Relaxed structures: Fm-3m CaO(100) on P-3m1 CaMg2N2(10-11)

8 cells of CaO(100) on 4 of CaMg2N2(10-11), with [01-1] along [2-1-1-3]; the film is strained by +3.2% and +0.6% in the plane and −0.7% along its normal. The learned potential PET-MAD placed the film on the substrate, for up to three pairs of terminations. DFT then relaxed up to 6 Å on each side of the interface, with the rest of the substrate held and the rest of the film rigid, and the same atoms of each slab alone.

The interface (92 Ca, 56 Mg, 56 N and 64 O atoms), relaxed in r2SCAN+rVV10:
268
Lattice="1.7616 6.768 0 -12.331 6.768 0 0 0 50.4" pbc="T T F"
Mg -3.527 2.345 7.058
Mg -0.004 2.345 7.058
Mg -8.812 9.113 7.058
Mg -5.288 9.113 7.058
N -5.287 3.3 7.594
N -1.764 3.3 7.594
N -10.572 10.068 7.594
N -7.049 10.068 7.594
Ca -7.042 5.347 7.697
Ca -3.519 5.347 7.697
Ca 0.004 5.347 7.697
Ca -8.804 12.115 7.697
N -0.003 0.382 8.029
N -8.811 7.15 8.029
N -5.288 7.15 8.029
N -1.765 7.15 8.029
Mg -1.765 1.321 8.688
Mg -10.573 8.089 8.688
Mg -7.05 8.089 8.688
Mg -3.527 8.089 8.688
Mg -5.285 3.795 9.643
Mg -1.762 3.795 9.643
Mg -10.57 10.563 9.643
Mg -7.046 10.563 9.643
N -7.046 4.746 10.309
N -3.523 4.746 10.309
N 0 4.746 10.309
N -8.807 11.514 10.309
Ca -8.809 6.635 10.511
Ca -5.285 6.635 10.511
Ca -1.762 6.635 10.511
Ca -10.57 13.403 10.511
N -1.762 1.786 10.723
N -10.57 8.554 10.723
N -7.046 8.554 10.723
N -3.523 8.554 10.723
Mg -3.524 2.745 11.342
Mg 0 2.746 11.342
Mg -8.808 9.514 11.342
Mg -5.285 9.514 11.342
Mg -7.046 5.176 12.389
Mg -3.523 5.176 12.389
Mg 0 5.176 12.389
Mg -8.808 11.944 12.389
N -8.808 6.133 13.045
N -5.285 6.133 13.045
N -1.762 6.133 13.045
N -10.569 12.9 13.045
Ca -1.762 1.266 13.224
Ca -10.569 8.034 13.224
Ca -7.046 8.034 13.224
Ca -3.523 8.034 13.224
N -3.523 3.167 13.403
N 0 3.167 13.403
N -8.808 9.935 13.403
N -5.285 9.935 13.403
Mg -5.285 4.124 14.059
Mg -1.762 4.124 14.059
Mg -10.569 10.892 14.059
Mg -7.046 10.892 14.059
Mg -8.808 6.551 15.112
Mg -5.285 6.551 15.112
Mg -1.762 6.551 15.112
Mg -10.569 13.319 15.112
N -10.569 7.508 15.768
N -7.046 7.508 15.768
N -3.523 7.508 15.768
N 0 7.508 15.768
Ca -3.523 2.642 15.947
Ca 0 2.642 15.947
Ca -8.808 9.409 15.947
Ca -5.285 9.409 15.947
N -5.285 4.543 16.126
N -1.762 4.543 16.126
N -10.569 11.311 16.126
N -7.046 11.311 16.126
Mg -7.046 5.5 16.783
Mg -3.523 5.5 16.783
Mg 0 5.5 16.783
Mg -8.808 12.268 16.783
Mg -1.762 1.159 17.836
Mg -10.569 7.927 17.836
Mg -7.046 7.927 17.836
Mg -3.523 7.927 17.836
N -3.523 2.115 18.492
N 0 2.115 18.492
N -8.808 8.883 18.492
N -5.285 8.884 18.492
Ca -5.285 4.017 18.671
Ca -1.762 4.017 18.671
Ca -10.569 10.785 18.671
Ca -7.046 10.785 18.671
N -10.569 5.918 18.85
N -7.046 5.918 18.85
N -3.523 5.918 18.85
N 0 5.918 18.85
Mg 0 0.107 19.506
Mg -8.808 6.875 19.506
Mg -5.285 6.875 19.506
Mg -1.762 6.875 19.506
Mg -3.532 2.522 20.559
Mg -0.012 2.499 20.567
Mg -8.816 9.312 20.569
Mg -5.27 9.331 20.559
N -5.269 3.516 21.212
N -1.778 3.461 21.181
N -10.588 10.258 21.189
N -7.03 10.316 21.196
Ca -3.507 5.404 21.348
Ca -0.019 5.321 21.35
Ca -7.007 5.499 21.376
Ca -8.819 12.2 21.398
N -0.01 0.486 21.579
N -1.804 7.228 21.569
N -8.784 7.336 21.599
N -5.294 7.31 21.589
Mg -1.795 1.34 22.226
Mg -10.588 8.208 22.277
Mg -3.526 8.232 22.263
Mg -7.029 8.354 22.263
Mg -1.764 3.807 23.217
Mg -5.209 3.976 23.244
Mg -10.541 10.643 23.234
Mg -6.919 10.888 23.198
N -0.066 4.648 23.943
N -8.8 11.854 23.861
N -6.969 4.989 23.997
N -3.484 4.721 24.052
Ca 1.473 6.386 24.238
Ca -1.921 6.522 24.227
Ca -5.386 6.835 24.23
Ca -8.85 7.01 24.216
N -1.752 1.635 24.272
N -3.502 8.617 24.315
N -10.319 8.874 24.317
N -6.932 8.878 24.308
Mg 0.062 2.521 24.756
Mg -3.436 2.691 24.839
Mg -8.56 10.049 24.841
Mg -5.138 9.799 24.862
Ca -4.143 4.882 26.637
Ca -0.848 4.362 26.665
Ca -7.489 5.386 26.685
Ca -10.82 5.948 26.74
O -2.172 6.236 26.738
O -5.531 6.731 26.73
O 0.014 2.196 26.792
O -3.294 2.757 26.828
O 1.075 5.615 26.79
O -8.876 7.286 26.777
Ca -0.102 7.628 26.792
Ca -3.498 8.17 26.803
Ca -6.87 8.667 26.829
O -4.916 10.036 26.835
O -8.229 10.601 26.794
Ca -10.145 9.284 26.862
Ca 0.121 1.843 29.138
Ca -3.133 2.719 29.124
O -1.02 4.008 29.118
O -4.324 4.764 29.109
Ca 1.071 5.221 29.106
O -7.641 5.463 29.112
Ca -2.216 6.08 29.138
O -10.915 6.315 29.102
Ca -5.536 6.777 29.144
Ca -4.682 10.179 29.13
Ca -7.995 10.897 29.137
O -0.15 7.376 29.163
Ca -8.868 7.5 29.167
O -3.481 8.117 29.162
O -6.809 8.83 29.172
O -10.097 9.691 29.153
O 0.168 1.747 31.499
O -3.135 2.593 31.499
Ca -1.043 3.862 31.499
Ca -4.346 4.708 31.499
O 1.049 5.131 31.499
Ca -7.649 5.554 31.499
O -2.254 5.977 31.499
Ca -10.952 6.4 31.499
O -5.557 6.823 31.499
Ca -0.162 7.246 31.499
O -8.86 7.669 31.499
Ca -3.465 8.092 31.499
Ca -6.768 8.938 31.499
Ca -10.071 9.784 31.499
O -4.676 10.207 31.499
O -7.979 11.053 31.499
Ca 0.168 1.747 33.88
Ca -3.135 2.593 33.88
O -1.043 3.862 33.88
O -4.346 4.708 33.88
Ca 1.049 5.131 33.88
O -7.649 5.554 33.88
Ca -2.254 5.977 33.88
O -10.952 6.4 33.88
Ca -5.557 6.823 33.88
O -0.162 7.246 33.88
Ca -8.86 7.669 33.88
O -3.465 8.092 33.88
O -6.768 8.938 33.88
O -10.071 9.784 33.88
Ca -4.676 10.207 33.88
Ca -7.979 11.053 33.88
O 0.168 1.747 36.26
O -3.135 2.593 36.26
Ca -1.043 3.862 36.26
Ca -4.346 4.708 36.26
O 1.049 5.131 36.26
Ca -7.649 5.554 36.26
O -2.254 5.977 36.26
Ca -10.952 6.4 36.26
O -5.557 6.823 36.26
Ca -0.162 7.246 36.26
O -8.86 7.669 36.26
Ca -3.465 8.092 36.26
Ca -6.768 8.938 36.26
Ca -10.071 9.784 36.26
O -4.676 10.207 36.26
O -7.979 11.053 36.26
Ca 0.168 1.747 38.641
Ca -3.135 2.593 38.641
O -1.043 3.862 38.641
O -4.346 4.708 38.641
Ca 1.049 5.131 38.641
O -7.649 5.554 38.641
Ca -2.254 5.977 38.641
O -10.952 6.4 38.641
Ca -5.557 6.823 38.641
O -0.162 7.246 38.641
Ca -8.86 7.669 38.641
O -3.465 8.092 38.641
O -6.768 8.938 38.641
O -10.071 9.784 38.641
Ca -4.676 10.207 38.641
Ca -7.979 11.053 38.641
O 0.165 1.747 41.006
O -3.138 2.593 41.006
Ca -1.042 3.863 41.014
Ca -4.345 4.709 41.014
O 1.046 5.131 41.006
Ca -7.648 5.555 41.014
O -2.257 5.977 41.006
Ca -10.951 6.401 41.014
O -5.56 6.823 41.006
Ca -0.161 7.247 41.014
O -8.863 7.669 41.006
Ca -3.464 8.093 41.014
Ca -6.767 8.939 41.014
Ca -10.07 9.785 41.014
O -4.679 10.207 41.006
O -7.982 11.053 41.006
O -1.045 3.86 43.326
O -4.348 4.706 43.326
O -7.651 5.552 43.326
O -10.954 6.398 43.326
O -0.164 7.244 43.326
O -3.467 8.09 43.326
O -6.77 8.936 43.326
O -10.073 9.782 43.326
Ca 0.167 1.746 43.352
Ca -3.136 2.592 43.352
Ca 1.048 5.13 43.352
Ca -2.255 5.976 43.352
Ca -5.558 6.822 43.352
Ca -8.861 7.668 43.352
Ca -4.677 10.206 43.352
Ca -7.98 11.052 43.352

The strained slab of Fm-3m CaO(100) alone (64 Ca and 64 O atoms), relaxed in r2SCAN+rVV10:
128
Lattice="1.7616 6.768 0 -12.331 6.768 0 0 0 30.24" pbc="T T F"
Ca -1.04 3.864 6.849
Ca -4.344 4.71 6.849
Ca -7.646 5.556 6.849
Ca -10.949 6.402 6.849
Ca -0.16 7.248 6.849
Ca -3.463 8.094 6.849
Ca -6.766 8.94 6.849
Ca -10.069 9.786 6.849
O 0.17 1.749 6.867
O -3.133 2.595 6.867
O 1.051 5.133 6.867
O -2.252 5.979 6.867
O -5.555 6.825 6.867
O -8.858 7.671 6.867
O -4.674 10.209 6.867
O -7.977 11.055 6.867
Ca 0.171 1.749 9.183
Ca -3.132 2.595 9.183
O -1.04 3.864 9.173
O -4.343 4.71 9.173
Ca 1.052 5.133 9.183
O -7.646 5.556 9.173
Ca -2.252 5.979 9.183
O -10.949 6.402 9.173
Ca -5.554 6.825 9.183
O -0.16 7.248 9.173
Ca -8.857 7.671 9.183
O -3.463 8.094 9.173
O -6.766 8.94 9.173
O -10.069 9.786 9.173
Ca -4.674 10.209 9.183
Ca -7.977 11.055 9.183
O 0.171 1.75 11.55
O -3.132 2.595 11.55
Ca -1.04 3.865 11.55
Ca -4.343 4.71 11.55
O 1.052 5.133 11.55
Ca -7.646 5.557 11.55
O -2.251 5.979 11.55
Ca -10.949 6.402 11.55
O -5.554 6.825 11.55
Ca -0.159 7.248 11.55
O -8.857 7.671 11.55
Ca -3.462 8.095 11.55
Ca -6.765 8.941 11.55
Ca -10.068 9.787 11.55
O -4.673 10.21 11.55
O -7.976 11.056 11.55
Ca 0.171 1.75 13.93
Ca -3.132 2.595 13.93
O -1.04 3.865 13.93
O -4.343 4.71 13.93
Ca 1.052 5.133 13.93
O -7.646 5.557 13.93
Ca -2.251 5.979 13.93
O -10.949 6.402 13.93
Ca -5.554 6.825 13.93
O -0.159 7.248 13.93
Ca -8.857 7.671 13.93
O -3.462 8.095 13.93
O -6.765 8.941 13.93
O -10.068 9.787 13.93
Ca -4.673 10.21 13.93
Ca -7.976 11.056 13.93
O 0.171 1.75 16.311
O -3.132 2.595 16.311
Ca -1.04 3.865 16.311
Ca -4.343 4.71 16.311
O 1.052 5.133 16.311
Ca -7.646 5.557 16.311
O -2.251 5.979 16.311
Ca -10.949 6.402 16.311
O -5.554 6.825 16.311
Ca -0.159 7.248 16.311
O -8.857 7.671 16.311
Ca -3.462 8.095 16.311
Ca -6.765 8.941 16.311
Ca -10.068 9.787 16.311
O -4.673 10.21 16.311
O -7.976 11.056 16.311
Ca 0.171 1.75 18.691
Ca -3.132 2.595 18.691
O -1.04 3.865 18.691
O -4.343 4.71 18.691
Ca 1.052 5.133 18.691
O -7.646 5.557 18.691
Ca -2.251 5.979 18.691
O -10.949 6.402 18.691
Ca -5.554 6.825 18.691
O -0.159 7.248 18.691
Ca -8.857 7.671 18.691
O -3.462 8.095 18.691
O -6.765 8.941 18.691
O -10.068 9.787 18.691
Ca -4.673 10.21 18.691
Ca -7.976 11.056 18.691
O 0.168 1.749 21.056
O -3.135 2.595 21.056
Ca -1.039 3.865 21.064
Ca -4.342 4.711 21.064
O 1.049 5.133 21.056
Ca -7.645 5.557 21.064
O -2.254 5.979 21.056
Ca -10.948 6.403 21.064
O -5.557 6.825 21.056
Ca -0.158 7.249 21.064
O -8.86 7.671 21.056
Ca -3.461 8.095 21.064
Ca -6.764 8.941 21.064
Ca -10.067 9.787 21.064
O -4.676 10.209 21.056
O -7.979 11.055 21.056
Ca 0.17 1.749 23.403
Ca -3.133 2.595 23.403
O -1.042 3.862 23.376
O -4.345 4.708 23.376
Ca 1.051 5.133 23.403
O -7.648 5.554 23.376
Ca -2.252 5.979 23.403
O -10.951 6.4 23.376
Ca -5.555 6.825 23.403
O -0.161 7.246 23.376
Ca -8.858 7.671 23.403
O -3.464 8.092 23.376
O -6.767 8.938 23.376
O -10.07 9.784 23.376
Ca -4.674 10.209 23.403
Ca -7.977 11.055 23.403
